Relaxed structures from a DFT study of these cases:
- an O vacancy with added F near the interface of amorphous HfO2 on amorphous InGaZnO4
- an O vacancy near the interface of amorphous HfO2 on amorphous InGaZnO4

They can include metastable forms and reference structures, such as a clean host or a free molecule. Learned potentials proposed many of the starting structures, and made any amorphous part.

A periodic cell (FGa20Hf40In20O160Zn20, net moment 1 μB), relaxed in r2SCAN:
261
Lattice="11 0 0 0 11 0 0 0 26.3517" pbc="T T T"
O 7.831 1.029 0.028
O 6.046 8.36 0.081
In 1.732 9.323 0.243
O 5.181 0.062 0.424
O 4.365 5.688 0.45
Ga 0.918 4.395 0.688
O 3.436 8.252 0.718
In 9.435 2.209 0.858
O 10.392 5.633 0.871
Zn 5.311 2.003 0.989
O 0.186 8.019 1.105
O 7.6 9.78 1.528
Zn 7.012 7.533 1.596
O 7.217 5.438 1.705
O 1.966 5.615 1.672
In 4.851 9.592 1.827
In 9.703 9.613 1.844
O 0.763 10.346 1.815
In 1.909 1.084 1.925
Zn 7.313 0.596 2.132
O 0.996 3.014 2.071
O 3.729 2.164 2.173
O 6.731 2.443 2.301
Ga 9.04 5.517 2.251
O 8.812 7.484 2.297
Ga 0.662 6.782 2.413
In 3.606 6.718 2.523
O 9.306 0.817 2.58
O 9.309 3.653 2.573
Zn 2.985 3.847 2.724
O 5.417 7.796 2.795
O 3.202 10.461 2.84
Zn 6.243 4.192 2.918
O 1.9 7.883 3.195
O 4.571 4.907 3.413
O 5.847 10.882 3.395
O 10.477 5.937 3.596
Ga 1.563 9.686 3.602
Zn 4.23 0.955 3.721
Zn 8.234 2.562 3.914
In 0.188 3.848 3.902
O 10.365 9.336 3.911
O 1.205 0.646 4.072
O 2.05 4.672 4.218
O 7.728 6.016 4.546
In 9.194 7.625 4.507
In 10.167 0.413 4.585
In 5.892 7.239 4.775
O 3.767 6.912 4.855
Ga 6.825 10.406 4.854
O 6.744 3.335 4.993
O 7.364 8.702 4.992
O 9.936 2.739 5.135
O 8.145 0.699 5.211
O 3.744 1.811 5.356
In 3.666 4.836 5.488
O 2.065 9.5 5.457
F 1.322 2.843 5.778
Ga 7.278 4.841 5.897
In 1.977 0.748 6.126
Zn 5.423 2.207 6.058
Ga 3.01 8.049 6.063
O 5.946 0.116 6.324
O 5.646 5.654 6.291
O 9.959 7.532 6.472
O 10.934 10.804 6.48
O 4.75 8.506 6.707
Zn 0.415 8.853 6.75
Ga 10.707 2.996 6.902
Ga 7.734 1.013 7.071
O 1.849 7.416 7.325
O 0.065 4.745 7.425
O 8.313 4.947 7.414
O 3.324 4.511 7.522
Ga 4.846 10.178 7.471
Ga 9.788 6.094 7.567
O 9.168 2.185 7.727
O 6.446 2.279 7.688
Zn 5.514 6.986 7.724
O 3.124 10.799 7.724
O 0.855 1.802 7.907
Zn 1.751 5.589 8.013
O 8.422 10.609 8.061
In 10.346 0.392 8.494
O 7.156 7.296 8.681
O 0.592 9.541 8.827
In 7.812 3.474 8.902
O 5.715 10.431 9.051
Ga 4.187 4.529 9.243
O 4.485 6.439 9.249
Zn 2.005 2.25 9.287
O 10.251 6.668 9.323
In 7.535 9.206 9.256
Ga 2.365 10.03 9.259
Zn 5.477 1.409 9.439
O 3.909 2.679 9.579
O 6.087 4.483 9.995
O 3.622 8.901 9.983
O 2.39 5.362 10.095
Ga 10.89 8.325 10.052
O 7.153 1.979 10.261
O 2.179 0.43 10.392
O 10.028 0.925 10.48
In 6.316 6.595 10.539
Ga 3.132 7.128 10.518
O 8.993 3.967 10.601
O 9.265 9.024 10.588
Ga 9.628 5.687 10.777
O 1.315 2.72 11.063
O 1.377 7.882 11.068
O 6.474 8.78 11.094
Ga 4.893 9.838 11.094
O 5.087 0.662 11.334
In 8.218 0.641 11.376
Zn 0.615 0.594 11.583
In 3.415 1.819 11.638
O 8.172 6.429 11.609
Zn 6.776 3.368 11.681
Ga 1.707 4.406 11.652
O 10.995 5.2 11.908
O 4.53 6.738 11.864
O 3.49 3.908 12.166
In 9.873 3.194 12.423
In 8.569 8.434 12.536
O 0.268 9.93 12.583
O 4.209 9.396 12.778
O 7.905 2.162 12.895
Ga 4.465 5.228 12.881
Ga 1.042 8.304 12.957
O 8.056 10.485 13.046
O 6.187 4.527 13.145
O 10.762 1.537 13.245
O 2.673 1.003 13.389
O 2.001 6.678 13.448
O 10.373 7.464 13.358
Zn 5.51 8.242 13.47
O 1.171 3.913 13.616
Zn 7.768 5.777 13.699
O 7.207 7.607 13.836
O 9.384 4.573 13.98
Zn 10.244 10.693 13.96
Hf 0.207 5.706 14.128
Zn 3.275 10.287 14.168
Hf 1.417 2.113 14.468
Hf 7.416 0.962 14.628
O 4.253 5.507 14.715
O 1.836 8.836 14.749
O 5.649 2.25 15.066
Hf 2.977 7.115 15.268
O 4.7 8.2 15.316
Hf 5.669 4.229 15.388
O 8.958 10.867 15.406
O 0.667 0.299 15.539
O 8.429 2.344 15.726
O 7.343 5.191 15.675
O 6.081 10.819 15.722
O 1.638 5.641 15.838
O 2.872 2.607 15.856
O 0.092 2.782 15.949
O 10.188 6 15.916
O 3.354 10.701 16.078
Hf 9.18 4.253 16.196
Hf 4.508 1.252 16.512
Hf 10 1.143 16.58
Hf 1.296 9.714 16.711
Hf 5.821 9.03 16.766
O 7.497 8.033 16.933
O 2.393 7.834 17.144
O 10.791 8.245 17.137
O 5.38 4.281 17.331
Hf 0.589 6.396 17.449
Hf 1.751 3.338 17.477
O 10.872 4.328 17.663
O 10.458 10.585 17.839
O 5.073 7.391 17.913
O 5.837 1.454 18.028
O 8.297 4.609 17.97
Hf 6.738 6.102 18.139
Hf 9.027 8.742 18.139
O 9.32 1.979 18.305
O 3.459 2.263 18.263
O 2.235 10.236 18.357
O 5.089 9.903 18.526
O 1.015 1.95 18.646
O 2.1 5.13 18.561
O 7.942 10.389 18.563
Hf 3.53 8.481 19.007
Hf 5.211 3.205 19.127
O 8.103 7.172 19.203
Hf 9.808 3.784 19.313
O 10.575 6.107 19.332
Hf 9.646 0.422 19.639
Hf 6.294 0.23 19.736
Hf 2.538 0.824 19.661
O 5.847 5.284 19.71
O 1.655 7.752 19.697
O 9.958 8.882 19.989
O 6.831 2.498 20.149
O 4.544 1.251 20.364
Hf 1.372 5.745 20.38
O 0.487 0.152 20.612
O 8.627 4.784 20.57
O 2.98 9.907 20.617
O 0.417 4.011 20.732
O 4.263 7.588 20.669
O 9.674 2.196 20.767
O 4.141 3.82 20.75
O 8.087 0.162 20.919
Hf 9.248 6.702 20.918
Hf 0.78 9.105 21.04
O 2.25 1.976 21.363
O 5.965 9.907 21.442
Hf 4.664 5.701 21.56
Hf 7.502 3.537 21.727
O 0.152 7.004 21.764
Hf 0.365 2.211 21.869
O 7.866 7.804 21.878
O 2.545 5.928 21.989
Hf 4.163 9.212 22.246
Hf 4.11 2.296 22.268
O 6.483 5.194 22.331
Hf 7.886 9.775 22.393
O 2.066 8.67 22.604
O 10.053 9.535 22.568
O 3.995 0.204 22.826
O 6.134 2.394 22.845
O 8.936 5.662 22.904
O 4.133 4.265 23.147
O 5.084 7.364 23.136
O 8.676 2.906 23.246
O 0.612 0.802 23.452
O 0.376 3.38 23.522
Hf 1.513 6.949 23.459
Hf 7.219 6.735 23.572
O 8.505 0.123 23.982
O 7.253 8.758 24.112
O 3.276 2.135 24.264
Hf 9.704 4.397 24.329
Hf 10.382 10.414 24.371
O 6.104 0.269 24.516
O 3.912 9.264 24.523
Hf 7.281 1.962 24.553
O 0.058 6.026 24.599
O 2.93 6.304 24.721
Hf 4.109 0.252 24.856
O 0.6 8.627 24.886
Hf 1.186 2.049 25.02
O 5.78 5.77 25
Hf 4.022 4.249 25.083
O 8.413 6.351 25.31
Hf 4.507 7.444 25.331
O 8.269 3.559 25.622
O 5.576 2.994 25.669
Hf 7.237 10.016 25.791
O 10.744 0.829 25.9
Hf 10.126 7.285 25.877
O 9.274 9.262 25.894
O 10.771 3.353 25.964
O 2.284 3.669 25.977
O 2.364 0.414 26.089
Zn 7.009 4.887 26.237

A periodic cell (FGa20Hf40In20O160Zn20, charge -1), relaxed in r2SCAN:
261
Lattice="11 0 0 0 11 0 0 0 26.3517" pbc="T T T"
O 7.907 1.129 0.051
O 6.043 8.475 0.119
In 1.693 9.378 0.259
O 4.347 5.778 0.433
O 5.17 0.161 0.457
Ga 0.832 4.385 0.708
O 3.421 8.341 0.665
In 9.591 2.165 0.94
O 10.354 5.656 0.874
Zn 5.223 2.091 1.018
O 0.166 8.026 1.137
O 7.676 9.859 1.506
Zn 6.944 7.549 1.599
O 7.168 5.5 1.656
In 4.817 9.652 1.821
In 9.695 9.56 1.908
O 0.736 10.36 1.894
In 1.909 1.097 1.956
O 0.701 2.856 1.955
O 1.807 5.411 1.98
Zn 7.283 0.682 2.054
O 3.663 2.215 2.238
Ga 8.971 5.584 2.242
In 3.608 6.643 2.215
O 6.638 2.523 2.33
O 8.743 7.515 2.333
Ga 0.636 6.828 2.49
O 9.219 3.738 2.615
O 9.22 0.97 2.747
O 5.31 7.817 2.782
Zn 2.942 3.846 2.902
Zn 6.192 4.292 2.891
O 3.226 10.538 2.897
O 1.98 7.908 3.087
O 5.883 10.953 3.304
O 4.505 4.929 3.439
O 10.443 5.991 3.643
Ga 1.645 9.683 3.606
Zn 4.287 1.044 3.819
Zn 8.151 2.542 3.846
In 0.052 3.881 3.783
O 10.282 9.321 3.968
O 1.233 0.678 4.138
O 7.649 5.957 4.503
In 10.196 0.395 4.648
O 1.926 4.015 4.553
In 9.049 7.619 4.559
In 5.662 7.196 4.736
Ga 6.742 10.368 4.815
O 3.487 6.702 4.926
O 7.197 8.637 4.982
O 6.814 3.235 5.093
O 10.122 2.664 5.192
O 8.159 0.494 5.343
O 3.758 2.051 5.44
O 2.073 9.466 5.439
In 3.606 4.669 5.603
Ga 7.2 4.83 5.918
O 5.467 10.992 5.962
In 2.083 0.674 6.115
Ga 2.887 7.944 6.082
Zn 5.553 2.059 6.16
O 5.571 5.707 6.189
O 9.851 7.549 6.51
O -0.001 10.82 6.562
O 4.66 8.341 6.683
Zn 0.303 8.864 6.841
Ga 10.641 3.101 6.922
Ga 8.095 0.817 7.169
O 0.083 4.809 7.414
O 8.36 4.838 7.369
O 1.741 7.48 7.416
Ga 4.811 10.046 7.364
O 1.06 2.005 7.553
Ga 9.729 6.095 7.593
O 6.652 1.753 7.715
O 3.128 4.412 7.678
Zn 5.514 6.928 7.747
O 9.32 2.142 7.839
F 5.827 3.98 7.761
O 3.118 10.699 7.753
Zn 1.71 5.709 8.192
O 8.732 10.486 8.23
In 10.641 0.498 8.616
O 7.187 7.171 8.688
Zn 2.226 2.863 8.797
O 5.841 10.221 8.839
In 7.741 3.363 8.896
O 0.572 9.509 8.862
Ga 4.569 4.37 9.113
In 7.606 9.091 9.234
O 4.543 6.257 9.286
O 10.221 6.691 9.347
Ga 2.375 9.915 9.284
Zn 5.588 1.16 9.365
O 4.097 2.576 9.434
O 3.676 8.787 9.953
O 2.156 5.587 10.145
Ga 10.875 8.329 10.12
O 6.221 4.418 10.237
O 7.174 1.856 10.316
O 2.037 0.296 10.379
O 9.064 3.908 10.487
O 10.105 1.001 10.564
O 1.462 2.831 10.623
In 6.353 6.542 10.594
Ga 3.154 7.08 10.577
O 9.252 9.032 10.678
Ga 9.63 5.628 10.756
O 1.389 8.02 11.132
O 6.486 8.72 11.08
Ga 4.888 9.711 11.125
O 4.964 0.526 11.158
In 3.295 1.77 11.335
In 8.293 0.508 11.372
Ga 1.707 4.389 11.545
O 8.213 6.383 11.645
Zn 0.633 0.442 11.668
Zn 6.726 3.221 11.754
O 10.963 5.101 11.914
O 4.551 6.703 11.909
O 3.521 3.881 11.985
In 9.825 3.127 12.348
In 8.615 8.392 12.617
O 0.124 9.86 12.668
O 4.22 9.334 12.809
O 7.922 2.084 12.905
Ga 4.456 5.132 12.853
Ga 1.024 8.281 13.003
O 8.043 10.444 13.1
O 2.655 0.999 13.224
O 10.815 1.547 13.221
O 6.174 4.449 13.203
O 10.389 7.372 13.373
O 1.291 3.872 13.52
O 1.996 6.648 13.453
Zn 5.51 8.153 13.495
Zn 7.78 5.705 13.664
O 7.215 7.54 13.848
O 9.402 4.499 13.968
Zn 10.247 10.729 14.046
Hf 0.236 5.618 14.092
Zn 3.273 10.323 14.115
Hf 1.495 2.107 14.418
Hf 7.444 0.945 14.663
O 4.231 5.463 14.686
O 1.854 8.829 14.731
O 5.691 2.236 15.105
Hf 2.978 7.083 15.253
O 4.71 8.146 15.334
Hf 5.663 4.22 15.395
O 0.703 0.302 15.523
O 8.979 10.877 15.479
O 8.482 2.345 15.729
O 7.348 5.175 15.658
O 6.094 10.807 15.736
O 2.937 2.599 15.821
O 1.665 5.58 15.842
O 0.169 2.805 15.901
O 10.215 5.984 15.876
O 3.366 10.708 16.024
Hf 9.175 4.264 16.176
Hf 4.533 1.239 16.527
Hf 10.067 1.184 16.599
Hf 1.318 9.713 16.7
Hf 5.824 9.02 16.762
O 7.512 8.05 16.918
O 2.39 7.825 17.125
O 10.794 8.251 17.11
O 5.391 4.311 17.347
Hf 1.776 3.363 17.428
Hf 0.585 6.394 17.418
O 10.874 4.324 17.646
O 10.488 10.598 17.834
O 5.085 7.409 17.933
O 5.861 1.486 18.039
O 8.303 4.625 17.959
Hf 9.038 8.767 18.123
Hf 6.739 6.104 18.152
O 9.331 1.985 18.303
O 3.472 2.292 18.253
O 2.269 10.264 18.329
O 2.102 5.145 18.548
O 5.096 9.938 18.504
O 1.03 1.957 18.577
O 7.956 10.406 18.57
Hf 3.544 8.507 19.006
Hf 5.209 3.231 19.149
O 8.115 7.197 19.19
Hf 9.817 3.795 19.299
O 10.589 6.141 19.303
Hf 9.663 0.427 19.64
Hf 6.305 0.266 19.737
Hf 2.549 0.855 19.66
O 5.846 5.306 19.715
O 1.669 7.79 19.688
O 9.974 8.93 19.971
O 6.84 2.534 20.163
O 4.554 1.294 20.363
Hf 1.38 5.778 20.358
O 8.637 4.806 20.539
O 0.516 0.179 20.594
O 2.993 9.948 20.605
O 9.707 2.21 20.745
O 0.422 4.046 20.715
O 4.26 7.617 20.657
O 4.153 3.854 20.786
O 8.098 0.198 20.922
Hf 9.255 6.729 20.9
Hf 0.796 9.137 21.025
O 2.26 2.014 21.361
O 5.975 9.945 21.434
Hf 4.662 5.747 21.592
Hf 7.516 3.584 21.73
O 0.157 7.046 21.741
Hf 0.375 2.259 21.875
O 7.899 7.861 21.855
O 2.538 5.955 21.978
Hf 4.111 2.359 22.316
O 6.499 5.241 22.294
Hf 4.176 9.26 22.254
Hf 7.889 9.809 22.392
O 2.072 8.718 22.597
O 10.062 9.579 22.563
O 4.033 0.263 22.836
O 6.149 2.463 22.875
O 8.943 5.678 22.852
O 5.072 7.424 23.086
O 8.729 2.907 23.208
O 4.135 4.318 23.213
Hf 1.524 6.99 23.442
O 0.608 0.842 23.453
O 0.408 3.426 23.515
Hf 7.233 6.768 23.561
O 8.51 0.155 24.006
O 7.219 8.812 24.108
O 3.236 2.147 24.29
Hf 9.681 4.453 24.311
Hf 10.394 10.438 24.366
O 3.957 9.314 24.501
O 6.118 0.359 24.571
Hf 7.326 2.032 24.555
O 0.087 6.051 24.589
O 2.945 6.385 24.693
Hf 4.119 0.285 24.876
O 5.872 5.898 24.891
O 0.617 8.663 24.888
Hf 1.189 2.092 25.009
Hf 3.976 4.402 25.18
O 8.472 6.436 25.242
Hf 4.566 7.474 25.326
O 8.181 3.696 25.509
O 5.532 3.127 25.742
Hf 7.281 10.073 25.785
O 10.795 0.82 25.923
O 10.7 3.372 25.914
Hf 10.145 7.311 25.853
O 9.293 9.281 25.866
O 2.228 3.737 26.004
O 2.379 0.431 26.134
Zn 6.811 4.854 26.239

A periodic cell (FGa20Hf40In20O160Zn20, charge -1), relaxed in r2SCAN:
261
Lattice="11 0 0 0 11 0 0 0 26.3517" pbc="T T T"
O 7.887 1.089 0.075
O 6.061 8.437 0.068
In 1.705 9.361 0.239
O 4.374 5.765 0.347
O 5.189 0.129 0.476
O 3.443 8.336 0.608
Ga 0.865 4.334 0.722
In 9.597 2.123 0.919
O 10.371 5.602 0.855
Zn 5.229 2.043 1.032
O 0.203 7.959 1.127
O 7.64 9.802 1.528
O 7.227 5.479 1.567
Zn 6.974 7.538 1.565
In 4.843 9.623 1.837
O 0.713 10.317 1.824
In 9.693 9.52 1.876
In 1.9 1.047 1.989
O 0.726 2.81 1.964
O 1.837 5.367 1.97
Zn 7.262 0.609 2.144
In 3.609 6.687 2.075
Ga 9.007 5.514 2.223
O 3.679 2.174 2.284
O 8.762 7.449 2.336
O 6.611 2.486 2.432
Ga 0.658 6.772 2.491
O 9.268 3.68 2.609
Zn 6.123 4.303 2.647
O 9.216 0.909 2.681
O 5.349 7.801 2.735
O 3.184 10.445 2.845
Zn 3.096 3.873 2.935
O 2.01 7.838 3.098
O 4.573 5.162 3.251
O 5.847 10.86 3.437
O 10.473 5.918 3.643
Ga 1.595 9.599 3.608
Zn 4.22 0.922 3.827
Zn 8.153 2.54 3.794
In 0.154 3.827 3.802
O 10.302 9.227 3.92
O 1.164 0.494 4.098
O 7.65 5.777 4.462
In 9.051 7.546 4.535
In 10.139 0.326 4.599
O 2.064 4.016 4.557
In 5.73 6.941 4.616
Ga 6.749 10.243 4.927
F 5.064 3.357 4.996
O 7.161 8.481 4.987
O 3.632 6.749 5.064
O 10.432 2.535 5.228
O 8.178 0.381 5.258
O 3.528 1.399 5.527
O 1.967 9.315 5.482
O 7.57 2.91 5.553
In 3.643 4.764 5.678
Ga 7.302 4.664 5.929
In 1.845 0.473 6.184
Ga 2.974 7.963 6.23
O 5.702 5.553 6.336
O 5.879 0.055 6.354
Zn 5.034 1.986 6.44
O 9.868 7.487 6.479
O 10.859 10.685 6.54
O 4.689 8.453 6.816
Zn 0.341 8.75 6.801
Ga 7.715 1.266 6.875
Ga 10.657 3.049 6.975
O 0.059 4.774 7.446
O 8.263 4.987 7.518
O 1.771 7.416 7.506
Ga 4.797 10.127 7.528
Ga 9.733 6.096 7.631
O 0.927 1.863 7.726
O 3.228 4.434 7.677
Zn 5.597 6.947 7.693
O 6.321 2.263 7.802
O 9.169 2.255 7.79
O 3.051 10.662 7.788
O 8.289 10.81 8.102
Zn 1.71 5.595 8.171
In 10.269 0.41 8.469
O 7.18 7.356 8.704
O 0.529 9.574 8.883
In 7.758 3.49 8.956
O 5.63 10.41 9.13
Zn 2.012 2.235 9.227
O 4.502 6.436 9.25
In 7.511 9.292 9.227
Ga 4.192 4.528 9.326
Ga 2.312 9.971 9.34
O 10.242 6.684 9.363
Zn 5.502 1.384 9.496
O 3.914 2.664 9.623
O 6.072 4.501 10.073
Ga 10.849 8.353 10.094
O 3.607 8.887 10.053
O 2.397 5.393 10.175
O 7.156 2.003 10.328
O 2.171 0.447 10.384
O 10.059 0.972 10.457
In 6.317 6.64 10.536
O 8.987 3.986 10.63
Ga 3.142 7.136 10.553
O 9.226 9.078 10.596
Ga 9.611 5.703 10.81
O 1.325 2.75 11.008
O 1.354 7.914 11.082
O 6.488 8.803 11.119
Ga 4.903 9.859 11.105
O 5.099 0.679 11.404
In 8.266 0.656 11.374
Zn 0.623 0.633 11.581
In 3.409 1.829 11.627
O 8.158 6.451 11.635
Zn 6.761 3.368 11.736
Ga 1.7 4.404 11.69
O 10.986 5.219 11.929
O 4.545 6.751 11.892
O 3.493 3.91 12.199
In 9.855 3.226 12.449
In 8.53 8.463 12.532
O 0.256 9.966 12.577
O 4.195 9.408 12.783
O 7.918 2.176 12.921
Ga 4.471 5.235 12.896
Ga 1.031 8.341 12.961
O 8.075 10.517 13.054
O 10.761 1.567 13.237
O 6.193 4.543 13.185
O 2.652 1.021 13.377
O 1.994 6.706 13.447
O 10.361 7.496 13.358
Zn 5.494 8.246 13.462
O 1.165 3.933 13.618
Zn 7.761 5.816 13.725
O 7.196 7.641 13.862
O 9.371 4.609 13.997
Zn 10.225 10.72 13.951
Hf 0.203 5.744 14.128
Zn 3.28 10.317 14.165
Hf 1.418 2.129 14.476
Hf 7.412 0.992 14.633
O 4.251 5.532 14.727
O 1.831 8.868 14.742
O 5.647 2.276 15.073
Hf 2.976 7.149 15.26
O 4.696 8.231 15.314
Hf 5.669 4.255 15.399
O 8.951 10.892 15.413
O 0.665 0.333 15.528
O 8.423 2.376 15.73
O 7.335 5.236 15.709
O 6.074 10.849 15.722
O 1.639 5.672 15.83
O 2.874 2.631 15.855
O 0.085 2.811 15.944
O 10.188 6.036 15.918
O 3.345 10.74 16.069
Hf 9.191 4.28 16.199
Hf 4.516 1.278 16.523
Hf 9.997 1.17 16.574
Hf 1.308 9.757 16.709
Hf 5.835 9.053 16.755
O 7.517 8.071 16.911
O 2.402 7.87 17.134
O 10.803 8.281 17.121
O 5.37 4.29 17.333
Hf 0.599 6.436 17.441
Hf 1.766 3.373 17.479
O 10.889 4.362 17.653
O 10.483 10.62 17.824
O 5.094 7.419 17.896
O 5.856 1.49 18.03
O 8.311 4.615 17.967
Hf 6.754 6.118 18.116
Hf 9.039 8.776 18.121
O 9.328 1.991 18.301
O 3.47 2.292 18.265
O 2.246 10.286 18.352
O 2.12 5.162 18.549
O 5.105 9.94 18.508
O 7.958 10.421 18.553
O 1.024 2.009 18.668
Hf 3.551 8.517 18.995
Hf 5.223 3.234 19.145
O 8.128 7.193 19.173
Hf 9.839 3.784 19.3
O 10.597 6.152 19.31
Hf 9.677 0.432 19.641
Hf 6.316 0.27 19.733
Hf 2.562 0.863 19.678
O 5.847 5.311 19.677
O 1.67 7.792 19.676
O 9.979 8.961 19.96
O 6.848 2.525 20.164
O 4.567 1.292 20.366
Hf 1.392 5.781 20.365
O 8.645 4.79 20.527
O 0.524 0.185 20.608
O 4.27 7.612 20.633
O 3.007 9.947 20.603
O 0.429 4.055 20.727
O 9.711 2.212 20.75
O 4.164 3.851 20.774
O 8.111 0.196 20.916
Hf 9.267 6.703 20.889
Hf 0.801 9.139 21.02
O 2.279 2.014 21.382
O 5.992 9.94 21.425
Hf 4.685 5.742 21.565
Hf 7.548 3.559 21.731
O 0.164 7.046 21.734
O 7.917 7.848 21.832
Hf 0.389 2.249 21.876
O 2.56 5.959 21.968
Hf 4.189 9.256 22.238
Hf 4.137 2.356 22.312
O 6.526 5.228 22.256
Hf 7.909 9.793 22.379
O 2.08 8.717 22.587
O 10.072 9.572 22.554
O 4.05 0.257 22.828
O 8.97 5.647 22.841
O 6.178 2.448 22.887
O 5.098 7.419 23.057
O 8.76 2.883 23.213
O 4.162 4.308 23.192
O 0.622 0.822 23.448
Hf 1.534 6.989 23.433
O 0.437 3.409 23.517
Hf 7.271 6.748 23.534
O 8.524 0.142 24.009
O 7.267 8.79 24.094
O 3.272 2.14 24.284
Hf 9.718 4.421 24.314
Hf 10.408 10.421 24.364
O 3.975 9.301 24.467
O 6.13 0.328 24.575
Hf 7.357 1.989 24.559
O 0.108 6.03 24.578
O 2.959 6.373 24.659
O 5.905 5.87 24.827
Hf 4.134 0.267 24.865
O 0.619 8.642 24.876
Hf 1.218 2.062 25.011
Hf 3.996 4.369 25.161
O 8.496 6.391 25.229
Hf 4.598 7.451 25.261
O 8.233 3.634 25.526
O 5.55 3.105 25.771
Hf 7.286 10.045 25.791
O 10.8 0.796 25.902
O 10.738 3.334 25.913
Hf 10.168 7.273 25.853
O 9.305 9.256 25.894
O 2.257 3.707 25.999
O 2.395 0.421 26.115
Zn 6.873 4.854 26.149
